Relaxed structures from a DFT study of the reaction I* + H* → HI(g) (recombinative desorption) at facing atoms of two dimer rows (Ge-I and Ge-H) on otherwise clean Ge(001)-2×1

They can include metastable forms and reference structures, such as a clean host or a free molecule. Learned potentials proposed many of the starting structures, and made any amorphous part.

A slab (Ge112H33I), relaxed in r2SCAN+rVV10 with the first 64 atoms held:
146
Lattice="16.001 0 0 0 16.001 0 0 0 25" pbc="T T F"
H 2 0.829 6
H 6 0.829 6
H 10.001 0.829 6
H 14.001 0.829 6
H 2 3.171 6
H 6 3.171 6
H 10.001 3.171 6
H 14.001 3.171 6
H 2 4.829 6
H 6 4.829 6
H 10.001 4.829 6
H 14.001 4.829 6
H 2 7.171 6
H 6 7.171 6
H 10.001 7.171 6
H 14.001 7.171 6
H 2 8.83 6
H 6 8.83 6
H 10.001 8.83 6
H 14.001 8.83 6
H 2 11.172 6
H 6 11.172 6
H 10.001 11.172 6
H 14.001 11.172 6
H 2 12.83 6
H 6 12.83 6
H 10.001 12.83 6
H 14.001 12.83 6
H 2 15.172 6
H 6 15.172 6
H 10.001 15.172 6
H 14.001 15.172 6
Ge 2 2 7
Ge 6 2 7
Ge 10.001 2 7
Ge 14.001 2 7
Ge 2 6 7
Ge 6 6 7
Ge 10.001 6 7
Ge 14.001 6 7
Ge 2 10.001 7
Ge 6 10.001 7
Ge 10.001 10.001 7
Ge 14.001 10.001 7
Ge 2 14.001 7
Ge 6 14.001 7
Ge 10.001 14.001 7
Ge 14.001 14.001 7
Ge 0 2 8.414
Ge 4 2 8.414
Ge 8.001 2 8.414
Ge 12.001 2 8.414
Ge 0 6 8.414
Ge 4 6 8.414
Ge 8.001 6 8.414
Ge 12.001 6 8.414
Ge 0 10.001 8.414
Ge 4 10.001 8.414
Ge 8.001 10.001 8.414
Ge 12.001 10.001 8.414
Ge 0 14.001 8.414
Ge 4 14.001 8.414
Ge 8.001 14.001 8.414
Ge 12.001 14.001 8.414
Ge 4.009 0 9.82
Ge 7.932 0 9.827
Ge 12.018 0 9.833
Ge 15.943 0 9.82
Ge 4.044 3.998 9.82
Ge 7.974 4.004 9.83
Ge 12.073 4.001 9.825
Ge 15.999 3.997 9.818
Ge 3.999 8 9.825
Ge 7.929 8.001 9.823
Ge 12.034 8 9.823
Ge 15.953 8.001 9.823
Ge 4.044 12.003 9.82
Ge 7.974 11.998 9.83
Ge 12.073 11.999 9.825
Ge 15.999 12.005 9.818
Ge 1.971 -0.001 11.143
Ge 9.962 0 11.15
Ge 10.035 3.992 11.138
Ge 9.977 8 11.12
Ge 10.035 12.009 11.139
Ge 2.023 4.011 11.16
Ge 1.967 7.999 11.166
Ge 2.023 11.99 11.16
Ge 5.964 0 11.329
Ge 13.981 0 11.332
Ge 6.007 3.997 11.324
Ge 14.048 3.994 11.321
Ge 5.962 8 11.326
Ge 13.99 8.001 11.33
Ge 6.007 12.003 11.324
Ge 14.047 12.007 11.321
Ge 2 1.996 12.526
Ge 10.006 2.006 12.547
Ge 2.029 5.997 12.549
Ge 10.004 6.012 12.517
Ge 2.029 10.003 12.547
Ge 10.005 9.988 12.517
Ge 2 14.005 12.53
Ge 10.007 13.996 12.548
Ge 5.974 2 12.79
Ge 14.034 2 12.792
Ge 5.903 5.995 12.78
Ge 14.071 5.99 12.78
Ge 5.902 10.005 12.781
Ge 14.071 10.011 12.781
Ge 5.974 14 12.788
Ge 14.033 14.001 12.791
Ge 8.029 5.974 14.044
Ge 8.029 10.023 14.044
Ge 8.065 1.849 14.125
Ge 0.112 1.876 14.141
Ge 3.898 2.138 14.137
Ge 11.939 2.119 14.122
Ge 11.962 5.823 14.076
Ge 11.962 10.184 14.078
Ge 3.9 13.864 14.139
Ge 11.94 13.887 14.122
Ge 0.11 14.125 14.143
Ge 8.065 14.148 14.125
Ge 3.853 5.952 14.167
Ge 0.129 6.16 14.154
Ge 0.13 9.841 14.153
Ge 3.851 10.05 14.166
Ge 3.014 0.001 14.92
Ge 11.024 0.003 14.917
Ge 9.017 3.932 14.943
Ge 1.017 4.016 14.903
Ge 11.277 8.003 14.891
Ge 1.016 11.985 14.903
Ge 9.017 12.064 14.942
Ge 8.798 7.998 15.203
Ge 3.203 8.001 15.366
Ge 3.391 4.024 15.727
Ge 11.417 3.997 15.739
Ge 3.39 11.978 15.728
Ge 11.417 12.01 15.739
Ge 8.63 15.999 15.741
Ge 0.624 0 15.753
Ge 0.652 8.001 15.809
H 3.915 8.002 16.737
I 8.322 8 17.711

A slab (Ge112H33I), relaxed in r2SCAN+rVV10 with the first 64 atoms held:
146
Lattice="16.001 0 0 0 16.001 0 0 0 25" pbc="T T F"
H 2 0.829 6
H 6 0.829 6
H 10.001 0.829 6
H 14.001 0.829 6
H 2 3.171 6
H 6 3.171 6
H 10.001 3.171 6
H 14.001 3.171 6
H 2 4.829 6
H 6 4.829 6
H 10.001 4.829 6
H 14.001 4.829 6
H 2 7.171 6
H 6 7.171 6
H 10.001 7.171 6
H 14.001 7.171 6
H 2 8.83 6
H 6 8.83 6
H 10.001 8.83 6
H 14.001 8.83 6
H 2 11.172 6
H 6 11.172 6
H 10.001 11.172 6
H 14.001 11.172 6
H 2 12.83 6
H 6 12.83 6
H 10.001 12.83 6
H 14.001 12.83 6
H 2 15.172 6
H 6 15.172 6
H 10.001 15.172 6
H 14.001 15.172 6
Ge 2 2 7
Ge 6 2 7
Ge 10.001 2 7
Ge 14.001 2 7
Ge 2 6 7
Ge 6 6 7
Ge 10.001 6 7
Ge 14.001 6 7
Ge 2 10.001 7
Ge 6 10.001 7
Ge 10.001 10.001 7
Ge 14.001 10.001 7
Ge 2 14.001 7
Ge 6 14.001 7
Ge 10.001 14.001 7
Ge 14.001 14.001 7
Ge 0 2 8.414
Ge 4 2 8.414
Ge 8.001 2 8.414
Ge 12.001 2 8.414
Ge 0 6 8.414
Ge 4 6 8.414
Ge 8.001 6 8.414
Ge 12.001 6 8.414
Ge 0 10.001 8.414
Ge 4 10.001 8.414
Ge 8.001 10.001 8.414
Ge 12.001 10.001 8.414
Ge 0 14.001 8.414
Ge 4 14.001 8.414
Ge 8.001 14.001 8.414
Ge 12.001 14.001 8.414
Ge 4.068 0 9.825
Ge 7.991 0 9.821
Ge 12.059 0 9.821
Ge 15.982 0 9.831
Ge 4.022 4.002 9.828
Ge 7.953 3.999 9.822
Ge 12.006 3.995 9.818
Ge 15.93 4.002 9.827
Ge 4.069 8 9.821
Ge 7.997 8.001 9.825
Ge 12.05 8 9.823
Ge 15.969 8.001 9.825
Ge 4.022 11.999 9.828
Ge 7.953 12.002 9.822
Ge 12.007 12.005 9.817
Ge 15.93 12 9.827
Ge 2.036 0.002 11.146
Ge 10.03 0 11.145
Ge 1.965 3.999 11.143
Ge 2.026 8.002 11.123
Ge 1.965 12.005 11.142
Ge 9.98 4.006 11.155
Ge 10.032 8 11.161
Ge 9.981 11.992 11.154
Ge 6.035 0 11.329
Ge 14.021 0 11.333
Ge 5.986 3.998 11.323
Ge 13.956 3.997 11.325
Ge 6.034 8 11.326
Ge 14.013 8 11.332
Ge 5.985 12.003 11.324
Ge 13.956 12.003 11.324
Ge 1.994 2.005 12.543
Ge 9.999 1.997 12.532
Ge 2 6.016 12.524
Ge 9.979 5.996 12.538
Ge 2.001 9.989 12.523
Ge 9.978 10.004 12.54
Ge 1.994 14 12.541
Ge 9.999 14.003 12.527
Ge 6.022 2.001 12.788
Ge 13.97 2.001 12.792
Ge 6.072 5.995 12.781
Ge 13.936 5.993 12.788
Ge 6.071 10.006 12.779
Ge 13.935 10.007 12.786
Ge 6.023 14 12.79
Ge 13.969 13.999 12.793
Ge 3.931 1.856 14.121
Ge 11.891 1.878 14.145
Ge 0.064 2.114 14.12
Ge 8.097 2.141 14.14
Ge 0.045 5.829 14.089
Ge 8.136 5.92 14.135
Ge 3.961 6.009 14.067
Ge 3.96 9.995 14.067
Ge 8.134 10.081 14.135
Ge 0.045 10.161 14.085
Ge 0.064 13.878 14.121
Ge 8.1 13.861 14.136
Ge 3.929 14.149 14.121
Ge 11.889 14.124 14.142
Ge 11.869 6.16 14.157
Ge 11.87 9.841 14.157
Ge 8.984 0.001 14.916
Ge 2.985 3.946 14.935
Ge 10.978 4.016 14.905
Ge 0.762 7.995 14.915
Ge 10.977 11.986 14.904
Ge 2.984 12.057 14.933
Ge 0.977 15.996 14.916
Ge 3.235 8.002 15.293
Ge 8.807 8 15.275
Ge 3.373 0.001 15.741
Ge 0.589 3.99 15.735
Ge 8.599 4.027 15.738
Ge 0.588 12.001 15.734
Ge 8.599 11.975 15.737
Ge 11.372 0 15.751
Ge 11.347 8.001 15.825
H 3.592 8.002 16.784
I 7.501 7.999 17.512

A slab (Ge112H35I), relaxed in r2SCAN+rVV10 with the first 64 atoms held:
148
Lattice="16.001 0 0 0 16.001 0 0 0 25" pbc="T T F"
H 2 0.829 6
H 6 0.829 6
H 10.001 0.829 6
H 14.001 0.829 6
H 2 3.171 6
H 6 3.171 6
H 10.001 3.171 6
H 14.001 3.171 6
H 2 4.829 6
H 6 4.829 6
H 10.001 4.829 6
H 14.001 4.829 6
H 2 7.171 6
H 6 7.171 6
H 10.001 7.171 6
H 14.001 7.171 6
H 2 8.83 6
H 6 8.83 6
H 10.001 8.83 6
H 14.001 8.83 6
H 2 11.172 6
H 6 11.172 6
H 10.001 11.172 6
H 14.001 11.172 6
H 2 12.83 6
H 6 12.83 6
H 10.001 12.83 6
H 14.001 12.83 6
H 2 15.172 6
H 6 15.172 6
H 10.001 15.172 6
H 14.001 15.172 6
Ge 2 2 7
Ge 6 2 7
Ge 10.001 2 7
Ge 14.001 2 7
Ge 2 6 7
Ge 6 6 7
Ge 10.001 6 7
Ge 14.001 6 7
Ge 2 10.001 7
Ge 6 10.001 7
Ge 10.001 10.001 7
Ge 14.001 10.001 7
Ge 2 14.001 7
Ge 6 14.001 7
Ge 10.001 14.001 7
Ge 14.001 14.001 7
Ge 0 2 8.414
Ge 4 2 8.414
Ge 8.001 2 8.414
Ge 12.001 2 8.414
Ge 0 6 8.414
Ge 4 6 8.414
Ge 8.001 6 8.414
Ge 12.001 6 8.414
Ge 0 10.001 8.414
Ge 4 10.001 8.414
Ge 8.001 10.001 8.414
Ge 12.001 10.001 8.414
Ge 0 14.001 8.414
Ge 4 14.001 8.414
Ge 8.001 14.001 8.414
Ge 12.001 14.001 8.414
Ge 4.063 0 9.825
Ge 7.989 0 9.829
Ge 12.062 0 9.826
Ge 15.988 0 9.83
Ge 4.016 3.997 9.82
Ge 7.946 3.999 9.823
Ge 12.02 3.997 9.822
Ge 15.946 3.998 9.823
Ge 4.05 8 9.823
Ge 7.981 8.001 9.823
Ge 12.052 8 9.824
Ge 15.98 8.001 9.823
Ge 4.017 12.004 9.82
Ge 7.946 12.003 9.823
Ge 12.021 12.003 9.821
Ge 15.946 12.004 9.822
Ge 1.977 4.003 11.143
Ge 9.98 3.999 11.142
Ge 2.02 8.001 11.146
Ge 10.02 8 11.147
Ge 1.978 11.999 11.142
Ge 9.981 11.999 11.141
Ge 2.035 0.001 11.153
Ge 10.035 -0.001 11.155
Ge 6.028 0 11.334
Ge 14.026 0 11.335
Ge 5.973 3.997 11.322
Ge 13.976 4 11.326
Ge 6.018 8.001 11.324
Ge 14.017 8.001 11.329
Ge 5.973 12.005 11.322
Ge 13.977 12.002 11.326
Ge 1.992 2.005 12.54
Ge 9.992 2.004 12.544
Ge 1.961 5.994 12.515
Ge 9.966 5.993 12.516
Ge 1.96 10.008 12.516
Ge 9.965 10.008 12.517
Ge 1.993 13.997 12.537
Ge 9.993 13.994 12.54
Ge 5.996 2.003 12.792
Ge 13.994 2.004 12.794
Ge 6.018 5.995 12.779
Ge 14.03 5.996 12.788
Ge 6.017 10.008 12.778
Ge 14.029 10.006 12.787
Ge 5.997 13.999 12.794
Ge 13.994 13.998 12.795
Ge 3.91 1.862 14.136
Ge 11.908 1.864 14.141
Ge 0.077 2.13 14.135
Ge 8.076 2.135 14.141
Ge 0.119 5.908 14.125
Ge 8.106 5.875 14.112
Ge 3.902 6.03 14.067
Ge 11.907 6.023 14.072
Ge 3.902 9.973 14.067
Ge 11.907 9.98 14.072
Ge 0.117 10.091 14.125
Ge 8.105 10.128 14.112
Ge 0.079 13.869 14.134
Ge 8.08 13.867 14.138
Ge 3.908 14.14 14.134
Ge 11.907 14.14 14.138
Ge 0.98 -0.001 14.914
Ge 8.978 0.002 14.919
Ge 2.955 3.957 14.938
Ge 10.947 3.956 14.946
Ge 2.954 12.045 14.939
Ge 10.947 12.047 14.946
Ge 8.666 8.001 15.224
Ge 0.673 8 15.294
Ge 3.168 8.001 15.335
Ge 11.17 8.002 15.33
Ge 3.371 0 15.747
Ge 0.571 4.018 15.739
Ge 0.57 11.984 15.739
Ge 11.368 0.001 15.751
Ge 8.563 4.016 15.761
Ge 8.562 11.987 15.762
H 0.206 7.999 16.761
H 3.759 8.001 16.752
H 11.701 8.002 16.771
I 7.802 7.999 17.639

A slab (Ge112H33I), relaxed in r2SCAN+rVV10 with the first 64 atoms held:
146
Lattice="16.001 0 0 0 16.001 0 0 0 25" pbc="T T F"
H 2 0.829 6
H 6 0.829 6
H 10.001 0.829 6
H 14.001 0.829 6
H 2 3.171 6
H 6 3.171 6
H 10.001 3.171 6
H 14.001 3.171 6
H 2 4.829 6
H 6 4.829 6
H 10.001 4.829 6
H 14.001 4.829 6
H 2 7.171 6
H 6 7.171 6
H 10.001 7.171 6
H 14.001 7.171 6
H 2 8.83 6
H 6 8.83 6
H 10.001 8.83 6
H 14.001 8.83 6
H 2 11.172 6
H 6 11.172 6
H 10.001 11.172 6
H 14.001 11.172 6
H 2 12.83 6
H 6 12.83 6
H 10.001 12.83 6
H 14.001 12.83 6
H 2 15.172 6
H 6 15.172 6
H 10.001 15.172 6
H 14.001 15.172 6
Ge 2 2 7
Ge 6 2 7
Ge 10.001 2 7
Ge 14.001 2 7
Ge 2 6 7
Ge 6 6 7
Ge 10.001 6 7
Ge 14.001 6 7
Ge 2 10.001 7
Ge 6 10.001 7
Ge 10.001 10.001 7
Ge 14.001 10.001 7
Ge 2 14.001 7
Ge 6 14.001 7
Ge 10.001 14.001 7
Ge 14.001 14.001 7
Ge 0 2 8.414
Ge 4 2 8.414
Ge 8.001 2 8.414
Ge 12.001 2 8.414
Ge 0 6 8.414
Ge 4 6 8.414
Ge 8.001 6 8.414
Ge 12.001 6 8.414
Ge 0 10.001 8.414
Ge 4 10.001 8.414
Ge 8.001 10.001 8.414
Ge 12.001 10.001 8.414
Ge 0 14.001 8.414
Ge 4 14.001 8.414
Ge 8.001 14.001 8.414
Ge 12.001 14.001 8.414
Ge 4.063 0 9.824
Ge 7.987 0 9.829
Ge 12.062 0 9.824
Ge 15.988 0 9.828
Ge 4.014 3.997 9.82
Ge 7.945 4 9.823
Ge 12.018 3.997 9.822
Ge 15.949 3.999 9.825
Ge 4.049 8 9.824
Ge 7.978 8.001 9.824
Ge 12.052 8 9.825
Ge 15.981 8.001 9.824
Ge 4.015 12.004 9.82
Ge 7.946 12.002 9.823
Ge 12.019 12.003 9.821
Ge 15.948 12.002 9.824
Ge 2.034 0.001 11.148
Ge 9.981 3.999 11.146
Ge 10.02 8 11.147
Ge 9.982 11.997 11.144
Ge 10.034 -0.002 11.151
Ge 1.977 4.004 11.15
Ge 2.018 8.002 11.151
Ge 1.977 11.999 11.15
Ge 6.026 0 11.333
Ge 14.027 0.001 11.331
Ge 5.971 3.994 11.318
Ge 13.976 3.996 11.323
Ge 6.015 8.001 11.327
Ge 14.019 8.001 11.329
Ge 5.971 12.008 11.318
Ge 13.976 12.006 11.323
Ge 1.994 2.002 12.537
Ge 9.993 2 12.541
Ge 1.969 6.003 12.529
Ge 9.954 6 12.525
Ge 1.969 10.001 12.53
Ge 9.954 9.999 12.525
Ge 1.994 14.001 12.535
Ge 9.993 13.995 12.537
Ge 5.994 2.002 12.792
Ge 13.994 2.001 12.791
Ge 6.012 5.988 12.776
Ge 14.029 5.995 12.785
Ge 6.012 10.014 12.775
Ge 14.027 10.007 12.783
Ge 5.995 14 12.793
Ge 13.994 14.001 12.792
Ge 3.908 1.857 14.135
Ge 11.909 1.862 14.136
Ge 0.078 2.126 14.129
Ge 8.076 2.135 14.137
Ge 0.106 5.905 14.13
Ge 8.092 5.87 14.114
Ge 3.909 6.027 14.081
Ge 11.916 6.034 14.076
Ge 3.911 9.974 14.083
Ge 11.915 9.971 14.076
Ge 0.105 10.095 14.13
Ge 8.091 10.134 14.113
Ge 0.079 13.874 14.129
Ge 8.08 13.868 14.133
Ge 3.907 14.143 14.134
Ge 11.907 14.143 14.135
Ge 0.98 -0.001 14.916
Ge 8.978 0.002 14.915
Ge 2.953 3.953 14.932
Ge 10.956 3.96 14.932
Ge 2.954 12.048 14.934
Ge 10.954 12.047 14.932
Ge 8.638 8.002 15.218
Ge 0.654 8 15.313
Ge 3.159 8 15.341
Ge 11.171 8.003 15.365
Ge 11.367 0.002 15.747
Ge 0.571 4.008 15.733
Ge 0.57 11.992 15.733
Ge 3.37 -0.001 15.751
Ge 8.571 4.013 15.757
Ge 8.57 11.991 15.757
H 3.761 8 16.754
I 7.713 8.001 17.611
